Relaxed surfaces of NaHf2TaN4 (P63/mmc)

Miller indices refer to the conventional cell with roughly a = 3.1 Å, c = 22.2 Å. A slab's termination, or an adsorbate's site, needn't be the most stable one. Unless it was free, the lattice is the bulk crystal's, which may come from another functional.

A (10-16) slab (20 Hf, 40 N, 10 Na and 10 Ta atoms), relaxed in r2SCAN:
80
Lattice="3.1553 0 0 0 27.5039 0 0 0 28.9989" pbc="T T F"
N 1.578 2.747 8.351
Hf 0 1.571 9.044
N 0 27.034 9.577
N 0 8.478 9.674
Na 1.578 10.488 9.743
N 0 5.368 9.909
Hf 1.578 7.245 9.86
Na 0 24.456 9.903
Ta 1.578 3.877 9.978
N 1.578 18.795 10.047
N 0 12.605 10.337
Hf 1.578 13.994 10.469
N 0 15.551 10.479
N 1.578 1.735 10.693
Ta 1.578 17.04 10.819
Hf 1.578 27.077 10.919
Hf 0 19.71 11.17
N 1.578 25.141 11.749
N 1.578 6.979 11.945
Ta 0 2.256 12.103
N 1.578 3.903 12.132
Na 0 8.901 12.145
Hf 0 5.656 12.17
N 0 17.598 12.189
Na 1.578 22.619 12.275
Hf 0 12.116 12.375
N 1.578 10.782 12.511
N 0 0.141 12.629
N 1.578 13.833 12.588
N 1.578 20.123 12.606
Ta 0 15.425 12.826
Hf 0 25.376 13.14
Hf 1.578 18.31 13.62
N 0 23.456 13.981
Ta 1.578 0.668 14.158
N 0 5.335 14.245
N 0 2.276 14.311
N 1.578 15.969 14.313
Hf 1.578 3.976 14.401
Na 1.578 7.236 14.499
Na 0 20.988 14.499
Hf 1.578 10.496 14.598
N 0 12.196 14.688
N 1.578 26.008 14.686
N 0 9.138 14.754
Ta 1.578 13.805 14.841
N 0 18.52 15.018
Hf 1.578 23.666 15.379
Hf 0 16.6 15.859
Ta 0 26.551 16.173
N 1.578 0.639 16.411
N 0 14.332 16.37
N 1.578 21.853 16.392
N 1.578 3.691 16.488
Hf 0 2.357 16.624
Na 1.578 19.357 16.724
Hf 0 8.816 16.829
N 0 24.378 16.81
Na 0 5.571 16.854
N 1.578 10.569 16.867
Ta 0 12.217 16.896
N 1.578 7.493 17.054
N 1.578 16.835 17.25
Hf 0 22.266 17.829
Hf 1.578 14.9 18.08
Ta 1.578 24.937 18.18
N 1.578 12.738 18.306
Hf 1.578 0.479 18.53
N 0 26.425 18.52
N 0 1.867 18.662
Ta 1.578 10.595 19.021
N 1.578 23.181 18.951
Hf 1.578 7.228 19.139
N 0 9.104 19.09
Na 0 17.52 19.096
Na 1.578 3.984 19.255
N 0 5.994 19.325
N 0 14.942 19.422
Hf 0 12.901 19.955
N 1.578 11.725 20.648

A (0001) slab (8 Hf, 16 N, 4 Na and 4 Ta atoms), relaxed in r2SCAN:
32
Lattice="3.1553 0 0 0 5.4651 0 0 0 37.0828" pbc="T T F"
Na 0 5.396 7.685
N 1.578 0.881 9.228
N 0 3.678 9.302
Hf 0 1.839 10.183
Hf 1.578 4.546 10.308
N 0 0.024 11.718
N 1.578 2.716 11.699
Ta 1.578 0.915 13.019
Ta 0 3.639 13.024
N 0 0.003 14.345
N 1.578 2.734 14.341
Hf 0 1.82 15.77
Hf 1.578 4.553 15.77
N 1.578 0.912 16.788
N 0 3.644 16.788
Na 0 0 18.542
Na 1.578 2.733 18.541
N 0 1.821 20.294
N 1.578 4.554 20.294
Hf 1.578 0.912 21.313
Hf 0 3.645 21.313
N 1.578 2.73 22.738
N 0 5.463 22.742
Ta 0 1.818 24.063
Ta 1.578 4.559 24.059
N 0 0.017 25.384
N 1.578 2.708 25.365
Hf 0 3.652 26.775
Hf 1.578 0.894 26.9
N 1.578 4.52 27.781
N 0 1.851 27.855
Na 1.578 2.801 29.398

A (10-10) slab (16 Hf, 32 N, 8 Na and 8 Ta atoms), relaxed in r2SCAN:
64
Lattice="3.1553 0 0 0 22.0828 0 0 0 30.4846" pbc="T T F"
Ta 0 16.562 7.799
N 1.578 15.237 8.421
N 1.578 17.887 8.421
Hf 0 13.954 9.387
Hf 0 19.17 9.387
N 1.578 12.815 10.122
N 1.578 20.31 10.122
Ta 1.578 16.562 10.277
Na 0 0.246 10.935
Na 0 10.796 10.935
N 0 15.192 11.105
N 0 17.932 11.105
N 1.578 1.883 12.033
N 1.578 9.158 12.033
Hf 1.578 13.701 12.062
Hf 1.578 19.423 12.062
Hf 0 2.762 12.922
Hf 0 8.279 12.922
N 0 12.726 12.931
Ta 0 16.562 12.918
N 0 20.398 12.931
Na 1.578 0.059 13.808
Na 1.578 10.983 13.808
N 1.578 15.213 13.789
N 1.578 17.911 13.789
N 1.578 4.201 14.09
N 1.578 6.84 14.09
N 0 1.737 14.752
N 0 9.305 14.752
Hf 0 13.764 14.82
Hf 0 19.361 14.82
Ta 0 5.521 14.92
Ta 1.578 16.562 15.565
Hf 1.578 2.722 15.664
Hf 1.578 8.319 15.664
N 1.578 12.778 15.733
N 1.578 20.346 15.733
N 0 15.242 16.395
N 0 17.882 16.395
N 0 4.171 16.696
N 0 6.87 16.696
Na 0 11.1 16.676
Na 0 22.024 16.676
N 1.578 1.685 17.554
Ta 1.578 5.521 17.567
N 1.578 9.356 17.554
Hf 1.578 13.804 17.563
Hf 1.578 19.32 17.563
Hf 0 2.659 18.423
Hf 0 8.382 18.423
N 0 12.925 18.452
N 0 20.2 18.452
N 1.578 4.151 19.379
N 1.578 6.891 19.379
Na 1.578 11.287 19.55
Na 1.578 21.837 19.55
Ta 0 5.521 20.208
N 0 1.773 20.363
N 0 9.268 20.363
Hf 1.578 2.913 21.098
Hf 1.578 8.128 21.098
N 0 4.196 22.064
N 0 6.846 22.064
Ta 1.578 5.521 22.686
